Relaxed point defects in PtPdSi2 (Pmn21)

Each is one defect in a periodic cell, named by the atoms that it adds and removes. Nearby atoms may have rearranged, and its site needn't be the most stable one. Unless it was free, the lattice is the bulk crystal's, which may come from another functional.

One interstitial H atom (HPd8Pt8Si16), relaxed in r2SCAN with the lattice free:
33
Lattice="0 -11.2016 -0.0439 0 -16.779 5.9816 -7.1271 5.6008 0.022" pbc="T T T"
Si -5.397 -5.382 0.342
Si -1.865 -10.883 0.393
Si -1.801 -5.282 0.415
Si -5.397 0.326 0.445
Pt -0.051 -12.641 1.078
Pt -3.616 -7.041 1.1
Pt -0.038 -7.045 1.095
Pt -3.628 -1.444 1.117
H -5.397 -4.261 1.451
Pd -0.028 -15.426 1.772
Pd -3.639 -9.825 1.794
Pd -0.184 -9.809 1.785
Pd -3.483 -4.208 1.806
Si -5.397 -13.565 2.479
Si -1.83 -13.618 2.456
Si -5.397 -8.006 2.482
Si -1.837 -8.017 2.478
Si -3.609 -17.203 3.385
Si -0.07 -17.202 3.389
Si -3.597 -11.602 3.411
Si -0.058 -11.602 3.407
Pt -1.848 -21.02 4.09
Pt -5.397 -15.396 4.126
Pt -1.819 -15.419 4.112
Pt -5.397 -9.819 4.16
Pd -5.397 -18.218 4.752
Pd -1.842 -18.229 4.763
Pd -5.397 -12.658 4.757
Pd -1.825 -12.628 4.785
Si -0.068 -25.62 5.421
Si -3.599 -20.02 5.443
Si -0.064 -20.049 5.467
Si -3.603 -14.448 5.489
